Relaxed structures: Cs3TaSe2Po2

In Cs3TaSe2Po2, every Se atom was replaced by S or Te. Each began in the structure of Cs3TaSe2Po2, and the atoms and the lattice relaxed within its symmetry.

Cs3TaSe2Po2 (Fmm2), relaxed in HSE06 (our DFT code):
{"group": "Fmm2", "cell": {"a": 11.912, "b": 13.68, "c": 9.42}, "sites": [["Cs", "4a", 0, 0, 0.9941], ["Cs", "8b", 0.25, 0.25, 0.1074], ["Po", "8c", 0, 0.1658, 0.3559], ["Se", "8d", 0.1617, 0, 0.6638], ["Ta", "4a", 0, 0, 0.5173]]}

Cs3TaSe2Po2 (Fmm2), relaxed in r2SCAN+rVV10 (our DFT code):
{"group": "Fmm2", "cell": {"a": 11.76, "b": 13.333, "c": 9.209}, "sites": [["Cs", "4a", 0, 0, 0.9991], ["Cs", "8b", 0.25, 0.25, 0.1003], ["Po", "8c", 0, 0.1696, 0.3535], ["Se", "8d", 0.1642, 0, 0.6697], ["Ta", "4a", 0, 0, 0.5196]]}

Cs3TaSe2Po2 (Fmm2), relaxed in mBEEF (VASP):
{"group": "Fmm2", "cell": {"a": 11.87, "b": 13.832, "c": 9.541}, "sites": [["Cs", "4a", 0, 0, 0.9925], ["Cs", "8b", 0.25, 0.25, 0.1101], ["Po", "8c", 0, 0.1631, 0.3577], ["Se", "8d", 0.1619, 0, 0.6604], ["Ta", "4a", 0, 0, 0.5167]]}

Cs3TaSe2Po2 (Fmm2), relaxed in revM06 (VASP):
{"group": "Fmm2", "cell": {"a": 12.035, "b": 13.275, "c": 9.211}, "sites": [["Cs", "4a", 0, 0, 0.0026], ["Cs", "8b", 0.25, 0.25, 0.0935], ["Po", "8c", 0, 0.1693, 0.3554], ["Se", "8d", 0.16, 0, 0.6714], ["Ta", "4a", 0, 0, 0.5223]]}

Cs3TaSe2Po2 (Fmm2), relaxed in optB88-vdW (CP2K):
{"group": "Fmm2", "cell": {"a": 11.782, "b": 13.569, "c": 9.351}, "sites": [["Cs", "4a", 0, 0, 0.9981], ["Cs", "8b", 0.25, 0.25, 0.1026], ["Po", "8c", 0, 0.1688, 0.3539], ["Se", "8d", 0.1657, 0, 0.668], ["Ta", "4a", 0, 0, 0.5186]]}

Cs3TaS2Po2 (Fmm2), relaxed in PBEsol (our DFT code):
{"group": "Fmm2", "cell": {"a": 12.173, "b": 12.574, "c": 9.085}, "sites": [["Cs", "4a", 0, 0, 0.9871], ["Cs", "8b", 0.25, 0.25, 0.1075], ["Po", "8c", 0, 0.1803, 0.3544], ["S", "8d", 0.1489, 0, 0.6664], ["Ta", "4a", 0, 0, 0.522]]}

Cs3TaS2Po2 (Fmm2), relaxed in r2SCAN (our DFT code):
{"group": "Fmm2", "cell": {"a": 12.273, "b": 12.883, "c": 9.287}, "sites": [["Cs", "4a", 0, 0, 0.9877], ["Cs", "8b", 0.25, 0.25, 0.1079], ["Po", "8c", 0, 0.1762, 0.3563], ["S", "8d", 0.1484, 0, 0.6635], ["Ta", "4a", 0, 0, 0.5226]]}

Cs3TaS2Po2 (Fmm2), relaxed in mBEEF (VASP):
{"group": "Fmm2", "cell": {"a": 12.108, "b": 13.215, "c": 9.481}, "sites": [["Cs", "4a", 0, 0, 0.9833], ["Cs", "8b", 0.25, 0.25, 0.114], ["Po", "8c", 0, 0.1708, 0.3592], ["S", "8d", 0.15, 0, 0.6575], ["Ta", "4a", 0, 0, 0.5209]]}

Cs3TaS2Po2 (Fmm2), relaxed in revM06 (VASP):
{"group": "Fmm2", "cell": {"a": 12.178, "b": 12.797, "c": 9.154}, "sites": [["Cs", "4a", 0, 0, 0.9963], ["Cs", "8b", 0.25, 0.25, 0.0984], ["Po", "8c", 0, 0.1758, 0.3561], ["S", "8d", 0.1492, 0, 0.6674], ["Ta", "4a", 0, 0, 0.5256]]}

Cs3TaTe2Po2 (Fmm2), relaxed in PBEsol (our DFT code):
{"group": "Fmm2", "cell": {"a": 11.482, "b": 14.259, "c": 9.333}, "sites": [["Cs", "4a", 0, 0, 0.0091], ["Cs", "8b", 0.25, 0.25, 0.0953], ["Po", "8c", 0, 0.1585, 0.3515], ["Ta", "4a", 0, 0, 0.5113], ["Te", "8d", 0.182, 0, 0.6758]]}

Cs3TaTe2Po2 (Fmm2), relaxed in r2SCAN (our DFT code):
{"group": "Fmm2", "cell": {"a": 11.857, "b": 14.424, "c": 9.516}, "sites": [["Cs", "4a", 0, 0, 0.0095], ["Cs", "8b", 0.25, 0.25, 0.0955], ["Po", "8c", 0, 0.1576, 0.3539], ["Ta", "4a", 0, 0, 0.5114], ["Te", "8d", 0.1772, 0, 0.673]]}

Cs3TaTe2Po2 (Fmm2), relaxed in r2SCAN+rVV10 (our DFT code):
{"group": "Fmm2", "cell": {"a": 11.747, "b": 14.119, "c": 9.327}, "sites": [["Cs", "4a", 0, 0, 0.0121], ["Cs", "8b", 0.25, 0.25, 0.0899], ["Po", "8c", 0, 0.1606, 0.3524], ["Ta", "4a", 0, 0, 0.5131], ["Te", "8d", 0.1787, 0, 0.6778]]}

Cs3TaTe2Po2 (Fmm2), relaxed in mBEEF (VASP):
{"group": "Fmm2", "cell": {"a": 12.005, "b": 14.56, "c": 9.648}, "sites": [["Cs", "4a", 0, 0, 0.008], ["Cs", "8b", 0.25, 0.25, 0.0991], ["Po", "8c", 0, 0.1553, 0.3565], ["Ta", "4a", 0, 0, 0.51], ["Te", "8d", 0.1739, 0, 0.6682]]}

Cs3TaTe2Po2 (Fmm2), relaxed in revM06 (VASP):
{"group": "Fmm2", "cell": {"a": 12.2, "b": 13.852, "c": 9.307}, "sites": [["Cs", "4a", 0, 0, 0.0178], ["Cs", "8b", 0.25, 0.25, 0.0746], ["Po", "8c", 0, 0.1617, 0.3565], ["Ta", "4a", 0, 0, 0.5193], ["Te", "8d", 0.1722, 0, 0.6832]]}

Cs3TaTe2Po2 (Fmm2), relaxed in optB88-vdW (CP2K):
{"group": "Fmm2", "cell": {"a": 11.793, "b": 14.294, "c": 9.437}, "sites": [["Cs", "4a", 0, 0, 0.0088], ["Cs", "8b", 0.25, 0.25, 0.0935], ["Po", "8c", 0, 0.1612, 0.3522], ["Ta", "4a", 0, 0, 0.5122], ["Te", "8d", 0.1793, 0, 0.6766]]}
